Relaxed structures from a DFT study of Se on P's site at the intrinsic stacking fault on (111) in AlP (F-43m)

They can include metastable forms, forms that only their symmetry keeps from distorting, and reference structures, such as a clean host or a free molecule. Many lattices were held, and may come from another functional. Learned potentials proposed many of the starting structures, and made any amorphous part.

A periodic cell with the fault and a point defect at one site (96 Al, 95 P and 1 Se atoms, charge +1), relaxed in r2SCAN:
192
Lattice="11.6084 -6.7021 0 0 13.4042 0 0 0 25.2968" pbc="T T T"
P 5.804 -3.351 2.355
P 9.674 -3.352 2.355
P 0.001 0 2.356
P 3.87 0 2.355
P 7.74 0 2.355
P 1.936 3.35 2.355
P 5.806 3.351 2.355
P 9.675 3.351 2.355
P 0.001 6.701 2.355
P 3.87 6.702 2.355
P 7.74 6.702 2.355
P 1.936 10.053 2.355
Al 7.739 -4.468 3.137
Al 1.936 -1.118 3.137
Al 5.805 -1.117 3.138
Al 9.675 -1.117 3.138
Al 0.001 2.234 3.137
Al 3.871 2.234 3.137
Al 7.74 2.233 3.138
Al 1.936 5.584 3.138
Al 5.805 5.585 3.138
Al 9.674 5.584 3.137
Al 0.001 8.935 3.136
Al 3.87 8.935 3.138
P 7.737 -4.466 5.512
P 1.937 -1.118 5.514
P 5.805 -1.117 5.513
P 9.674 -1.118 5.513
P 0.001 2.235 5.514
P 3.874 2.235 5.512
P 7.74 2.233 5.513
P 1.936 5.584 5.513
P 5.805 5.585 5.513
P 9.673 5.584 5.514
P 0.001 8.932 5.512
P 3.87 8.935 5.513
Al 9.671 -5.583 6.284
Al 3.873 -2.236 6.294
Al 7.739 -2.233 6.295
Al 1.939 1.119 6.284
Al 5.807 1.116 6.295
Al 9.674 1.116 6.295
Al 0.001 4.471 6.294
Al 3.871 4.469 6.295
Al 7.737 4.466 6.294
Al 1.937 7.817 6.295
Al 5.804 7.818 6.295
Al 0.001 11.165 6.284
P 9.659 -5.576 8.67
P 3.873 -2.236 8.671
P 7.737 -2.233 8.67
P 1.951 1.126 8.669
P 5.807 1.118 8.67
P 9.674 1.114 8.67
P 0 4.472 8.671
P 3.872 4.469 8.67
P 7.736 4.466 8.671
P 1.935 7.816 8.67
P 5.802 7.82 8.671
P 0 11.152 8.67
Al 0 0 9.32
Al 5.807 -3.353 9.466
Al 9.673 -3.338 9.458
Al 3.882 -0.006 9.458
Al 7.739 0 9.463
Al 5.803 3.349 9.466
Al 9.663 3.343 9.458
Al 1.936 3.364 9.458
Al 0 6.705 9.466
Al 3.87 6.702 9.463
Al 7.727 6.696 9.458
Al 1.946 10.046 9.458
P 5.805 -3.352 11.846
P 9.677 -3.335 11.841
Se 0 -0.001 11.843
P 3.882 -0.011 11.84
P 7.739 0 11.842
P 9.658 3.346 11.84
P 1.931 3.367 11.84
P 5.804 3.351 11.846
P 0 6.703 11.846
P 3.87 6.702 11.842
P 7.727 6.691 11.841
P 1.951 10.048 11.84
Al 7.73 -2.226 12.649
Al 5.815 1.12 12.649
Al 9.671 1.106 12.649
Al 3.878 4.475 12.649
Al 1.937 7.808 12.649
Al 5.793 7.823 12.649
Al 9.554 -5.516 12.691
Al 3.879 -2.24 12.662
Al 2.055 1.186 12.691
Al 0 4.479 12.662
Al 7.729 4.463 12.662
Al 0 11.031 12.691
P 9.67 -5.584 15.035
P 3.87 -2.235 15.029
P 7.738 -2.234 15.02
P 1.937 1.118 15.035
P 5.805 1.117 15.02
P 9.674 1.115 15.02
P 0 4.469 15.029
P 3.871 4.468 15.02
P 7.738 4.467 15.029
P 1.935 7.818 15.02
P 5.803 7.82 15.021
P 0 11.166 15.035
Al 5.807 -3.353 15.819
Al 9.671 -3.339 15.824
Al 0 -0.001 15.819
Al 3.881 -0.004 15.824
Al 7.739 0 15.816
Al 5.801 3.349 15.819
Al 9.664 3.342 15.824
Al 1.937 3.363 15.824
Al 0 6.705 15.819
Al 3.87 6.702 15.816
Al 7.727 6.698 15.824
Al 1.944 10.045 15.824
P 5.804 -3.351 18.181
P 9.673 -3.351 18.184
P 0 0 18.177
P 3.87 0.001 18.184
P 7.739 0 18.179
P 9.674 3.35 18.184
P 1.936 3.351 18.184
P 5.805 3.351 18.181
P 0 6.702 18.181
P 3.87 6.702 18.179
P 7.738 6.703 18.184
P 1.934 10.052 18.184
Al 7.737 -4.467 18.975
Al 1.936 -1.118 18.973
Al 5.806 -1.118 18.974
Al 9.673 -1.116 18.974
Al 0 2.235 18.973
Al 3.871 2.235 18.975
Al 7.738 2.232 18.974
Al 1.936 5.587 18.974
Al 5.803 5.584 18.974
Al 9.672 5.584 18.973
Al 0 8.934 18.975
Al 3.871 8.934 18.974
P 7.739 -4.468 21.339
P 1.935 -1.117 21.337
P 5.804 -1.117 21.338
P 9.674 -1.118 21.338
P 0 2.233 21.337
P 3.87 2.234 21.339
P 7.74 2.234 21.338
P 1.935 5.584 21.338
P 5.805 5.585 21.338
P 9.675 5.585 21.337
P 0 8.936 21.339
P 3.869 8.936 21.338
Al 9.674 -5.585 22.126
Al 3.87 -2.234 22.126
Al 7.739 -2.234 22.127
Al 1.935 1.117 22.126
Al 5.805 1.117 22.127
Al 9.674 1.116 22.127
Al 0 4.468 22.126
Al 3.87 4.468 22.127
Al 7.74 4.468 22.126
Al 1.935 7.818 22.127
Al 5.804 7.819 22.127
Al 0 11.17 22.126
P 9.674 -5.586 24.494
P 3.87 -2.234 24.494
P 7.739 -2.234 24.495
P 1.935 1.116 24.494
P 5.805 1.117 24.495
P 9.674 1.116 24.495
P 0.001 4.467 24.494
P 3.87 4.468 24.495
P 7.74 4.468 24.494
P 1.936 7.818 24.495
P 5.805 7.819 24.495
P 0.001 11.17 24.494
Al 5.804 -3.351 25.28
Al 9.674 -3.351 25.28
Al 0.001 0 25.28
Al 3.87 0 25.28
Al 7.74 0 25.281
Al 1.936 3.351 25.28
Al 5.805 3.351 25.28
Al 9.674 3.351 25.28
Al 0.001 6.701 25.28
Al 3.87 6.701 25.281
Al 7.74 6.702 25.28
Al 1.935 10.053 25.28

A periodic cell with the fault and a point defect at one site (96 Al, 95 P and 1 Se atoms, charge +1), relaxed in r2SCAN:
192
Lattice="11.6084 -6.7021 0 0 13.4042 0 0 0 25.2968" pbc="T T T"
P 5.803 -3.352 2.358
P 9.673 -3.352 2.358
P 3.868 -0.001 2.358
P 7.738 -0.001 2.358
P 5.803 3.35 2.358
P 1.934 3.35 2.358
P 9.673 3.35 2.358
P -0.001 6.701 2.358
P 3.868 6.701 2.358
P 7.738 6.701 2.358
P 1.934 10.053 2.358
P -0.001 13.403 2.358
Al 1.934 -1.118 3.144
Al 5.803 -1.118 3.143
Al 9.673 -1.118 3.143
Al -0.001 2.233 3.144
Al 3.868 2.233 3.144
Al 7.738 2.233 3.143
Al 1.934 5.584 3.143
Al 5.803 5.584 3.143
Al 9.672 5.584 3.143
Al -0.001 8.935 3.143
Al 3.869 8.936 3.143
Al 7.738 8.935 3.143
P 11.607 -4.469 5.516
P 5.803 -1.117 5.515
P 9.672 -1.117 5.515
P 3.867 2.233 5.516
P 7.737 2.233 5.515
P 11.606 2.233 5.515
P 1.933 5.585 5.515
P 5.802 5.585 5.515
P 9.671 5.584 5.515
P 3.868 8.936 5.515
P 7.737 8.936 5.515
P 1.933 12.287 5.516
Al 7.737 -2.235 6.297
Al 11.606 -2.234 6.297
Al 1.933 1.117 6.298
Al 5.803 1.116 6.297
Al 9.672 1.116 6.298
Al 3.868 4.468 6.297
Al 7.736 4.467 6.297
Al 11.606 4.467 6.297
Al 1.933 7.819 6.298
Al 5.802 7.819 6.298
Al 9.671 7.818 6.297
Al 3.868 11.169 6.297
P 9.669 -5.584 8.672
P 7.737 -2.233 8.671
P 11.605 -2.232 8.672
P 1.933 1.117 8.678
P 5.805 1.118 8.672
P 9.672 1.117 8.671
P 3.87 4.47 8.672
P 7.737 4.468 8.671
P 11.606 4.466 8.672
P 1.933 7.819 8.671
P 5.803 7.819 8.671
P 3.868 11.168 8.671
Al 5.805 -3.352 9.46
Al 9.671 -3.35 9.459
Al 3.873 -0.003 9.45
Al 7.739 -0.001 9.46
Al 11.607 0.003 9.46
Al 1.933 3.358 9.451
Al 5.804 3.352 9.459
Al 9.67 3.35 9.46
Al 3.868 6.705 9.46
Al 7.736 6.701 9.46
Al 11.601 6.699 9.45
Al 1.933 10.052 9.459
P 5.807 -3.351 11.842
P 9.67 -3.348 11.842
P 3.886 -0.008 11.842
P 7.741 0 11.841
P 1.935 3.371 11.843
P 5.807 3.354 11.842
P 9.671 3.351 11.842
P 0 6.706 11.842
P 3.869 6.706 11.842
P 7.737 6.702 11.842
P 11.592 6.694 11.842
P 1.935 10.05 11.842
Al 1.935 1.118 12.483
Al 9.661 -5.578 12.628
Al 7.737 -2.231 12.636
Al 11.597 -2.225 12.628
Al 5.817 1.124 12.628
Al 9.674 1.118 12.633
Al 3.881 4.477 12.628
Al 7.741 4.471 12.636
Al 1.935 7.817 12.636
Al 5.804 7.82 12.633
Al -0.001 11.157 12.628
Al 3.87 11.158 12.628
P 9.663 -5.573 15.01
P 7.739 -2.232 15.015
P 11.595 -2.227 15.011
Se 1.936 1.118 15.012
P 5.818 1.129 15.01
P 9.675 1.118 15.012
P 3.887 4.474 15.011
P 7.743 4.47 15.015
P 1.937 7.818 15.016
P 5.806 7.82 15.012
P 0.005 11.155 15.01
P 3.868 11.155 15.01
Al 5.815 -3.358 15.813
Al 9.665 -3.344 15.824
Al 7.752 -0.002 15.813
Al 9.667 3.344 15.814
Al 5.817 3.358 15.824
Al -0.001 6.715 15.813
Al 3.874 6.714 15.814
Al 7.73 6.7 15.813
Al 1.937 10.042 15.824
Al 3.99 -0.068 15.855
Al 1.936 3.489 15.856
Al 11.492 6.635 15.855
P 5.805 -3.351 18.178
P 9.67 -3.347 18.184
P 0.004 0.001 18.193
P 3.87 0.001 18.193
P 7.74 0.002 18.178
P 1.937 3.349 18.193
P 5.813 3.355 18.184
P 9.678 3.351 18.178
P 0.001 6.701 18.178
P 3.873 6.701 18.178
P 7.742 6.704 18.178
P 1.937 10.046 18.184
Al 11.597 -4.46 18.98
Al 5.817 -1.123 18.982
Al 9.675 -1.113 18.977
Al 3.885 2.242 18.98
Al 7.746 2.233 18.977
Al 1.937 5.597 18.982
Al 5.808 5.589 18.977
Al 9.666 5.58 18.982
Al 0 8.933 18.978
Al 3.875 8.933 18.978
Al 7.737 8.936 18.977
Al 1.937 12.272 18.98
P 7.74 -4.469 21.34
P 1.937 -1.118 21.34
P 5.806 -1.117 21.342
P 9.675 -1.117 21.34
P 0.002 2.234 21.34
P 3.871 2.233 21.34
P 7.742 2.234 21.34
P 1.937 5.584 21.343
P 5.807 5.585 21.34
P 9.676 5.585 21.342
P 0.001 8.935 21.34
P 3.872 8.935 21.34
Al 9.673 -5.585 22.133
Al 3.872 -2.237 22.133
Al 7.742 -2.235 22.133
Al 1.936 1.116 22.132
Al 5.808 1.117 22.133
Al 9.676 1.116 22.134
Al 0 4.469 22.133
Al 3.873 4.469 22.133
Al 7.74 4.467 22.133
Al 1.937 7.819 22.133
Al 5.806 7.819 22.134
Al 0.001 11.168 22.133
P 9.674 -5.586 24.497
P 3.87 -2.235 24.497
P 7.74 -2.235 24.498
P 1.935 1.116 24.497
P 5.805 1.116 24.497
P 9.674 1.116 24.499
P 0.001 4.467 24.497
P 3.87 4.467 24.497
P 7.739 4.467 24.498
P 1.935 7.818 24.498
P 5.805 7.818 24.499
P 0.001 11.169 24.498
Al 5.805 -3.352 25.286
Al 9.674 -3.352 25.286
Al 0 -0.001 25.286
Al 3.87 -0.001 25.286
Al 7.74 -0.001 25.286
Al 1.935 3.35 25.286
Al 5.805 3.35 25.286
Al 9.674 3.35 25.286
Al 0.001 6.701 25.286
Al 3.87 6.701 25.286
Al 7.739 6.701 25.286
Al 1.935 10.052 25.287

A periodic cell with the fault and a point defect at one site (96 Al, 95 P and 1 Se atoms, charge +1), relaxed in r2SCAN:
192
Lattice="11.6084 -6.7021 0 0 13.4042 0 0 0 25.2968" pbc="T T T"
P 5.804 -3.352 2.353
P 9.67 -3.349 2.352
P -0.001 -0.001 2.354
P 3.87 -0.001 2.355
P 7.739 0 2.353
P 1.935 3.352 2.354
P 5.807 3.353 2.352
P 9.674 3.35 2.353
P -0.001 6.702 2.353
P 3.87 6.702 2.353
P 7.739 6.702 2.353
P 1.935 10.049 2.352
Al 11.605 -4.466 3.125
Al 5.807 -1.119 3.134
Al 9.674 -1.116 3.136
Al 3.873 2.236 3.125
Al 7.74 2.233 3.136
Al 1.935 5.588 3.134
Al 5.804 5.586 3.136
Al 9.671 5.584 3.134
Al -0.001 8.935 3.136
Al 3.871 8.935 3.136
Al 7.738 8.935 3.136
Al 1.935 12.283 3.125
P 7.738 -4.468 5.512
P 11.593 -4.459 5.511
P 5.81 -1.12 5.51
P 9.673 -1.116 5.512
P 3.885 2.243 5.511
P 7.74 2.234 5.512
P 1.935 5.592 5.51
P 5.805 5.586 5.512
P 9.668 5.582 5.51
P 0 8.936 5.512
P 3.87 8.935 5.512
P 1.935 12.27 5.511
Al 1.935 1.117 6.155
Al 3.884 -2.239 6.293
Al 7.744 -2.237 6.302
Al 5.816 1.108 6.293
Al 9.674 1.117 6.299
Al 0.003 4.483 6.293
Al 3.867 4.483 6.293
Al 7.734 4.465 6.302
Al 11.595 4.464 6.293
Al 1.935 7.825 6.302
Al 5.805 7.819 6.299
Al 9.663 7.81 6.293
P 9.662 -5.575 8.669
P 7.739 -2.233 8.674
P 11.594 -2.228 8.669
Se 1.935 1.117 8.673
P 5.816 1.127 8.668
P 9.674 1.118 8.67
P 3.884 4.474 8.669
P 7.74 4.469 8.674
P 1.935 7.819 8.674
P 5.805 7.819 8.67
P 0.003 11.155 8.669
P 3.867 11.155 8.669
Al 9.664 -3.345 9.49
Al 3.989 -0.069 9.523
Al 7.75 -0.003 9.478
Al 11.606 0.012 9.479
Al 9.665 3.344 9.479
Al 5.814 3.357 9.489
Al 1.935 3.489 9.523
Al 11.489 6.634 9.523
Al 3.872 6.714 9.479
Al 7.728 6.699 9.479
Al 1.935 10.043 9.49
Al 5.813 10.046 9.479
P 5.805 -3.351 11.85
P 7.74 0 11.85
P 9.673 3.351 11.85
P 0 6.704 11.85
P 3.87 6.704 11.85
P 7.739 6.702 11.85
P 9.673 -3.35 11.857
P 3.872 -0.001 11.866
P 1.935 3.355 11.866
P 5.806 3.352 11.856
P 11.606 6.701 11.866
P 1.935 10.052 11.857
Al 7.736 -2.232 12.654
Al 11.599 -2.225 12.66
Al 1.935 1.118 12.657
Al 5.817 1.122 12.66
Al 9.674 1.118 12.652
Al 3.88 4.477 12.66
Al 7.742 4.47 12.654
Al 11.607 4.456 12.66
Al 1.935 7.816 12.654
Al 5.805 7.82 12.652
Al 9.662 7.824 12.66
Al 3.872 11.158 12.66
P 9.674 -5.584 15.026
P 3.87 -2.234 15.026
P 7.739 -2.233 15.024
P 1.935 1.118 15.021
P 5.805 1.118 15.026
P 9.674 1.118 15.022
P 0 4.469 15.027
P 3.87 4.469 15.026
P 7.74 4.469 15.024
P 1.935 7.819 15.024
P 5.805 7.82 15.022
P 0.001 11.17 15.026
Al 5.806 -3.352 15.815
Al 9.672 -3.349 15.816
Al -0.001 0 15.815
Al 3.871 0 15.815
Al 7.741 0 15.815
Al 1.935 3.353 15.815
Al 5.807 3.353 15.816
Al 9.673 3.35 15.815
Al 0 6.704 15.815
Al 3.871 6.704 15.815
Al 7.738 6.702 15.815
Al 1.935 10.051 15.816
P 5.804 -3.351 18.179
P 9.674 -3.351 18.18
P 0.001 0.001 18.179
P 3.869 0.001 18.179
P 7.739 0 18.179
P 1.935 3.351 18.179
P 5.805 3.351 18.18
P 9.674 3.351 18.179
P 0 6.702 18.179
P 3.87 6.702 18.18
P 7.739 6.703 18.18
P 1.935 10.053 18.18
Al 7.739 -4.468 18.968
Al 1.935 -1.117 18.968
Al 5.805 -1.117 18.967
Al 9.674 -1.117 18.968
Al 0 2.234 18.968
Al 3.87 2.234 18.968
Al 7.74 2.234 18.968
Al 1.935 5.585 18.967
Al 5.805 5.586 18.968
Al 9.674 5.585 18.967
Al 0 8.936 18.968
Al 3.87 8.936 18.968
P 7.739 -4.468 21.336
P 1.935 -1.117 21.336
P 5.804 -1.117 21.335
P 9.673 -1.117 21.336
P 0 2.234 21.336
P 3.869 2.234 21.336
P 7.739 2.234 21.336
P 1.935 5.584 21.335
P 5.804 5.585 21.336
P 9.674 5.585 21.335
P 0 8.936 21.336
P 3.869 8.936 21.336
Al 9.674 -5.585 22.121
Al 3.87 -2.234 22.121
Al 7.738 -2.234 22.121
Al 1.935 1.117 22.121
Al 5.804 1.117 22.121
Al 9.674 1.117 22.121
Al 0 4.468 22.121
Al 3.87 4.468 22.121
Al 7.739 4.468 22.121
Al 1.935 7.819 22.121
Al 5.804 7.819 22.121
Al 0 11.17 22.121
P 9.673 -5.585 24.492
P 3.869 -2.234 24.492
P 7.738 -2.234 24.492
P 1.935 1.117 24.493
P 5.804 1.117 24.493
P 9.674 1.117 24.492
P 0 4.468 24.492
P 3.869 4.468 24.492
P 7.74 4.468 24.492
P 1.935 7.818 24.492
P 5.804 7.819 24.492
P 0 11.17 24.492
Al 5.804 -3.352 25.275
Al 9.673 -3.351 25.274
Al 0 0 25.275
Al 3.87 0 25.275
Al 7.739 0 25.275
Al 1.935 3.351 25.275
Al 5.805 3.351 25.274
Al 9.674 3.351 25.275
Al 0 6.702 25.275
Al 3.87 6.702 25.275
Al 7.739 6.702 25.275
Al 1.935 10.052 25.274

A periodic cell with the fault and a point defect at one site (96 Al, 95 P and 1 Se atoms, charge +1), relaxed in r2SCAN:
192
Lattice="11.6084 -6.7021 0 0 13.4042 0 0 0 25.2968" pbc="T T T"
P 5.804 -3.351 2.361
P 9.674 -3.352 2.361
P 0 -0.001 2.36
P 3.869 0 2.36
P 7.739 -0.001 2.361
P 1.935 3.35 2.36
P 5.805 3.351 2.361
P 9.674 3.35 2.36
P 0 6.701 2.36
P 3.87 6.702 2.361
P 7.739 6.702 2.361
P 1.934 10.053 2.361
Al 7.739 -4.469 3.15
Al 1.935 -1.118 3.149
Al 5.804 -1.117 3.149
Al 9.674 -1.118 3.149
Al 0 2.233 3.149
Al 3.87 2.234 3.149
Al 7.739 2.233 3.149
Al 1.935 5.584 3.149
Al 5.804 5.585 3.149
Al 9.674 5.585 3.149
Al 0 8.935 3.149
Al 3.869 8.936 3.149
P 7.74 -4.469 5.518
P 1.935 -1.117 5.518
P 5.805 -1.117 5.517
P 9.674 -1.118 5.517
P 0.001 2.233 5.518
P 3.87 2.234 5.518
P 7.74 2.234 5.517
P 1.935 5.584 5.517
P 5.805 5.585 5.518
P 9.674 5.585 5.518
P 0.001 8.936 5.518
P 3.87 8.936 5.517
Al 9.675 -5.586 6.304
Al 3.87 -2.234 6.303
Al 7.739 -2.234 6.303
Al 1.935 1.117 6.304
Al 5.805 1.117 6.303
Al 9.674 1.116 6.303
Al 0.001 4.468 6.303
Al 3.87 4.468 6.303
Al 7.74 4.468 6.303
Al 1.935 7.818 6.303
Al 5.805 7.819 6.303
Al 0.001 11.17 6.304
P 9.675 -5.585 8.676
P 3.871 -2.234 8.674
P 7.74 -2.234 8.674
P 1.936 1.117 8.676
P 5.806 1.117 8.674
P 9.675 1.117 8.674
P 0.001 4.468 8.674
P 3.871 4.468 8.674
P 7.74 4.468 8.674
P 1.936 7.819 8.674
P 5.805 7.819 8.674
P 0.001 11.17 8.676
Al 5.806 -3.351 9.463
Al 9.674 -3.35 9.463
Al 0.001 0 9.464
Al 3.872 0 9.463
Al 7.74 0 9.463
Al 1.936 3.352 9.462
Al 5.805 3.351 9.463
Al 9.674 3.35 9.463
Al 0.001 6.702 9.463
Al 3.871 6.702 9.463
Al 7.739 6.702 9.463
Al 1.936 10.052 9.463
P 5.806 -3.351 11.844
P 9.675 -3.348 11.844
P 0.001 0 11.85
P 3.873 0 11.844
P 7.74 0 11.844
P 9.673 3.35 11.844
P 1.936 3.354 11.844
P 5.805 3.351 11.843
P 0.001 6.703 11.843
P 3.871 6.703 11.844
P 7.738 6.701 11.844
P 1.938 10.052 11.844
Al 9.67 -5.582 12.621
Al 3.873 -2.235 12.628
Al 7.739 -2.233 12.631
Al 1.941 1.12 12.621
Al 5.807 1.118 12.631
Al 9.674 1.116 12.631
Al 0.001 4.471 12.628
Al 3.872 4.47 12.631
Al 7.738 4.467 12.628
Al 1.936 7.818 12.631
Al 5.804 7.82 12.631
Al 0.001 11.165 12.621
P 9.658 -5.575 15.013
P 3.877 -2.237 15.011
P 7.74 -2.233 15.013
P 1.952 1.127 15.013
P 5.806 1.117 15.013
P 9.674 1.117 15.013
P 0.001 4.475 15.011
P 3.871 4.469 15.013
P 7.734 4.465 15.011
P 1.936 7.819 15.013
P 5.804 7.819 15.013
P 0.001 11.151 15.013
Al 0.002 0 15.649
Al 5.811 -3.354 15.801
Al 9.678 -3.336 15.792
Al 3.882 -0.01 15.792
Al 7.74 0 15.798
Al 5.8 3.348 15.801
Al 9.66 3.346 15.793
Al 1.933 3.367 15.793
Al 0.001 6.708 15.801
Al 3.87 6.703 15.798
Al 7.729 6.693 15.792
Al 1.95 10.048 15.793
P 5.804 -3.351 18.173
P 9.66 -3.345 18.168
Se 0.001 0 18.171
P 3.882 0.009 18.168
P 7.739 0 18.17
P 9.676 3.336 18.168
P 1.949 3.357 18.168
P 5.805 3.351 18.173
P 0.001 6.702 18.173
P 3.87 6.702 18.17
P 7.727 6.711 18.168
P 1.933 10.038 18.168
Al 7.73 -4.463 18.982
Al 2.054 -1.185 19.017
Al 5.816 -1.121 18.973
Al 9.672 -1.105 18.973
Al 3.879 2.239 18.982
Al 7.73 2.226 18.973
Al 0.001 2.371 19.017
Al 9.556 5.517 19.017
Al 1.937 5.597 18.973
Al 5.793 5.581 18.973
Al 0 8.926 18.982
Al 3.879 8.928 18.973
P 7.734 -4.465 21.343
P 5.804 -1.116 21.338
P 9.672 -1.118 21.338
P 3.875 2.237 21.343
P 7.74 2.233 21.338
P 1.936 5.583 21.338
P 5.805 5.586 21.338
P 0 8.929 21.343
P 3.868 8.935 21.338
P 1.933 -1.116 21.355
P 0 2.231 21.355
P 9.676 5.586 21.355
Al 9.66 -5.578 22.141
Al 3.88 -2.241 22.142
Al 7.738 -2.231 22.137
Al 1.948 1.124 22.141
Al 5.808 1.116 22.137
Al 9.671 1.114 22.137
Al 0 4.48 22.142
Al 3.871 4.471 22.137
Al 7.729 4.462 22.142
Al 1.937 7.816 22.137
Al 5.8 7.818 22.137
Al 0 11.154 22.141
P 9.673 -5.585 24.501
P 3.869 -2.234 24.503
P 7.738 -2.234 24.5
P 1.935 1.117 24.501
P 5.805 1.116 24.5
P 9.673 1.115 24.5
P 0 4.467 24.502
P 3.87 4.468 24.5
P 7.739 4.468 24.502
P 1.935 7.818 24.5
P 5.803 7.819 24.5
P 0 11.169 24.501
Al 5.805 -3.352 25.292
Al 9.672 -3.35 25.293
Al 0 -0.001 25.291
Al 3.872 0 25.292
Al 7.739 -0.001 25.293
Al 5.803 3.35 25.292
Al 9.673 3.348 25.292
Al 1.936 3.352 25.293
Al 0 6.702 25.292
Al 3.869 6.701 25.293
Al 7.737 6.702 25.293
Al 1.935 10.05 25.293

A periodic cell with the fault and a point defect at one site (96 Al, 95 P and 1 Se atoms, charge +1), relaxed in r2SCAN:
192
Lattice="11.6084 -6.7021 0 0 13.4042 0 0 0 25.2968" pbc="T T T"
P 5.803 -3.35 2.355
P 9.659 -3.344 2.35
Se 0 0.001 2.359
P 3.881 0.01 2.35
P 7.739 0.001 2.352
P 9.675 3.337 2.35
P 1.949 3.358 2.35
P 5.805 3.352 2.355
P 0 6.702 2.355
P 3.869 6.703 2.352
P 7.726 6.712 2.351
P 1.933 10.039 2.35
Al 7.729 -4.462 3.163
Al 2.054 -1.185 3.2
Al 5.815 -1.12 3.154
Al 9.671 -1.104 3.154
Al 3.879 2.24 3.163
Al 7.73 2.227 3.154
Al 0 2.373 3.201
Al 9.554 5.517 3.201
Al 1.937 5.598 3.154
Al 5.793 5.582 3.154
Al 0 8.926 3.163
Al 3.878 8.929 3.154
P 7.733 -4.464 5.524
P 1.932 -1.115 5.537
P 5.803 -1.115 5.519
P 9.672 -1.118 5.519
P 0 2.232 5.538
P 3.875 2.238 5.523
P 7.74 2.234 5.519
P 1.935 5.585 5.519
P 5.804 5.587 5.519
P 9.675 5.587 5.538
P -0.001 8.93 5.523
P 3.867 8.936 5.519
Al 9.659 -5.577 6.322
Al 3.88 -2.24 6.322
Al 7.737 -2.23 6.317
Al 1.948 1.126 6.323
Al 5.808 1.117 6.317
Al 9.671 1.115 6.317
Al 0 4.481 6.323
Al 3.87 4.472 6.317
Al 7.728 4.462 6.323
Al 1.937 7.817 6.317
Al 5.8 7.819 6.317
Al 0 11.155 6.322
P 9.673 -5.584 8.682
P 3.869 -2.233 8.683
P 7.738 -2.233 8.68
P 1.935 1.118 8.682
P 5.805 1.118 8.68
P 9.673 1.116 8.68
P 0 4.468 8.683
P 3.87 4.469 8.68
P 7.739 4.469 8.683
P 1.935 7.819 8.68
P 5.803 7.82 8.68
P 0 11.17 8.681
Al 5.805 -3.351 9.479
Al 9.672 -3.349 9.479
Al 0 0 9.478
Al 3.872 0.001 9.479
Al 7.739 0 9.479
Al 9.673 3.349 9.479
Al 1.936 3.353 9.479
Al 5.803 3.351 9.479
Al 0 6.704 9.479
Al 3.869 6.703 9.479
Al 7.736 6.703 9.479
Al 1.935 10.051 9.479
P 0 0.001 11.849
P 5.804 -3.35 11.85
P 9.673 -3.351 11.85
P 3.869 0.001 11.85
P 7.739 0.001 11.85
P 1.935 3.352 11.85
P 5.805 3.352 11.85
P 9.674 3.351 11.85
P 0 6.702 11.85
P 3.869 6.703 11.85
P 7.739 6.703 11.85
P 1.934 10.054 11.85
Al 9.674 -5.584 12.644
Al 3.869 -2.233 12.644
Al 7.739 -2.233 12.644
Al 1.935 1.118 12.644
Al 5.804 1.118 12.644
Al 9.674 1.117 12.644
Al 0 4.468 12.644
Al 3.87 4.469 12.644
Al 7.739 4.469 12.644
Al 1.935 7.819 12.644
Al 5.804 7.82 12.644
Al 0 11.171 12.644
P 9.674 -5.584 15.019
P 3.869 -2.233 15.019
P 7.739 -2.233 15.018
P 1.935 1.118 15.019
P 5.804 1.118 15.018
P 9.674 1.118 15.018
P 0 4.469 15.019
P 3.87 4.469 15.018
P 7.739 4.469 15.019
P 1.935 7.82 15.018
P 5.805 7.82 15.018
P 0 11.171 15.019
Al 5.804 -3.35 15.803
Al 9.674 -3.35 15.803
Al 0 0.001 15.803
Al 3.87 0.001 15.803
Al 7.739 0.001 15.802
Al 1.935 3.352 15.803
Al 5.805 3.352 15.803
Al 9.674 3.352 15.803
Al 0 6.703 15.803
Al 3.87 6.703 15.802
Al 7.739 6.703 15.803
Al 1.935 10.054 15.803
P 5.804 -3.349 18.174
P 9.674 -3.35 18.174
P 0 0.001 18.175
P 3.87 0.002 18.174
P 7.739 0.001 18.173
P 1.935 3.353 18.174
P 5.805 3.353 18.174
P 9.674 3.352 18.174
P 0 6.703 18.174
P 3.87 6.704 18.173
P 7.739 6.704 18.174
P 1.935 10.055 18.174
Al 7.739 -4.466 18.956
Al 1.935 -1.116 18.956
Al 5.805 -1.115 18.957
Al 9.674 -1.115 18.957
Al 0 2.236 18.956
Al 3.87 2.236 18.956
Al 7.739 2.235 18.957
Al 1.935 5.587 18.957
Al 5.804 5.587 18.957
Al 9.674 5.586 18.956
Al 0 8.937 18.956
Al 3.87 8.937 18.957
P 7.736 -4.465 21.331
P 1.936 -1.116 21.333
P 5.805 -1.115 21.331
P 9.673 -1.115 21.331
P 0 2.237 21.333
P 3.872 2.237 21.331
P 7.74 2.235 21.331
P 1.936 5.587 21.331
P 5.804 5.587 21.331
P 9.673 5.586 21.333
P 0 8.934 21.331
P 3.87 8.937 21.331
Al 9.671 -5.582 22.104
Al 3.873 -2.234 22.111
Al 7.739 -2.231 22.114
Al 1.938 1.121 22.103
Al 5.806 1.118 22.114
Al 9.673 1.118 22.114
Al 0 4.473 22.112
Al 3.87 4.471 22.114
Al 7.736 4.468 22.112
Al 1.936 7.82 22.114
Al 5.803 7.82 22.114
Al 0 11.168 22.104
P 9.659 -5.575 24.49
P 3.875 -2.236 24.488
P 7.739 -2.232 24.49
P 1.95 1.127 24.49
P 5.805 1.118 24.49
P 9.673 1.118 24.49
P 0 4.476 24.488
P 3.87 4.47 24.49
P 7.733 4.466 24.488
P 1.935 7.82 24.49
P 5.803 7.82 24.49
P 0 11.154 24.49
Al 0 0.002 25.137
Al 5.809 -3.353 25.279
Al 9.677 -3.336 25.271
Al 3.881 -0.009 25.271
Al 7.739 0.001 25.276
Al 5.799 3.35 25.279
Al 9.66 3.348 25.271
Al 1.932 3.367 25.271
Al 0 6.709 25.279
Al 3.87 6.703 25.277
Al 7.728 6.694 25.271
Al 1.949 10.05 25.271
